Relaxed structures: GaAs0.5625Sb0.4375/In0.5625Al0.4375P on GaAs(001)

Each layer is strained to the substrate's lattice, and an alloy is one quasirandom cell.

A superlattice of the two layers (Al11As15Ga24In13P24Sb9), relaxed in r2SCAN:
96
Lattice="7.9917 0 0 0 7.9917 0 0 0 35.2896" pbc="T T T"
Ga 0.048 0.007 0.698
Ga 7.972 3.989 0.812
Ga 3.938 7.969 0.777
Ga 4.015 4.008 0.859
As 1.968 0.016 2.204
As 1.98 3.982 2.23
As 6.014 3.986 2.313
Sb 6.018 7.976 2.309
Ga 1.938 5.997 3.611
Ga 1.988 1.999 3.68
Ga 5.996 2.072 3.84
Ga 6.096 5.89 3.812
As 0.053 2.012 5.193
As 3.936 2.015 5.196
As 0.086 5.979 5.203
Sb 3.95 5.986 5.251
Ga 0.081 0.004 6.618
Ga 0.102 3.991 6.635
Ga 3.898 0.123 6.737
Ga 3.884 3.882 6.754
As 1.953 0.039 8.202
Sb 6.024 0.047 8.223
As 1.952 3.956 8.206
Sb 6.027 3.958 8.223
Ga 1.985 5.981 9.576
Ga 1.91 2.012 9.692
Ga 5.984 6 9.788
Ga 6.123 2 9.91
As 0.087 2.021 11.327
Sb 3.951 2.017 11.314
Sb 0.056 5.989 11.319
Sb 3.921 5.969 11.316
Ga 0.115 0.114 12.824
Ga 3.864 0.002 12.904
Ga 0.036 3.9 12.889
Ga 3.977 3.987 12.996
Sb 6.002 0.042 14.343
As 6.032 3.937 14.346
As 1.972 0.048 14.413
As 1.971 3.963 14.4
Ga 6.096 5.895 15.78
Ga 1.917 5.995 15.771
Ga 2.014 2.016 15.907
Ga 5.964 2.08 15.954
As 0.004 1.997 17.302
Sb 4.012 5.904 17.305
As 0.003 5.992 17.256
As 3.979 2.102 17.408
In 7.99 4.009 18.918
In 7.964 7.975 18.945
In 4.024 0.049 19.014
Al 3.999 3.941 19.013
P 5.92 3.978 20.421
P 2.076 4.073 20.369
P 1.979 7.906 20.496
P 6.013 0.012 20.586
Al 5.995 2.046 21.843
Al 2.009 5.946 21.813
Al 5.981 5.942 21.806
In 1.991 2.038 21.883
P 4 5.889 23.141
P 7.986 5.876 23.126
P 4.116 2.095 23.272
P 7.867 2.102 23.283
Al 4.028 4.032 24.628
Al 7.957 4.035 24.637
In 4.033 7.95 24.632
In 7.948 7.942 24.646
P 2.002 4.005 25.899
P 5.988 4.117 26.017
P 2.008 0.003 26.112
P 5.975 7.886 26.231
In 2.021 2.068 27.554
In 5.974 2.062 27.551
In 2.02 5.936 27.557
Al 5.976 5.942 27.551
P 7.88 5.966 28.933
P 4.114 5.869 29.019
P -0.001 2.013 29.056
P 4 2.114 29.145
Al 4.038 4.034 30.527
In 7.942 4.031 30.548
In 4.031 7.948 30.498
In 7.95 7.947 30.511
P 2.101 4.129 31.886
P 5.881 4.002 32.049
P 2 7.87 31.996
P 5.984 7.986 32.121
In 2.036 2.04 33.319
Al 5.964 2.013 33.392
Al 2.016 5.957 33.377
Al 5.971 5.978 33.409
P 7.919 2.032 34.735
P 0.009 5.955 34.702
P 4.076 2.011 34.824
P 3.982 5.971 34.75
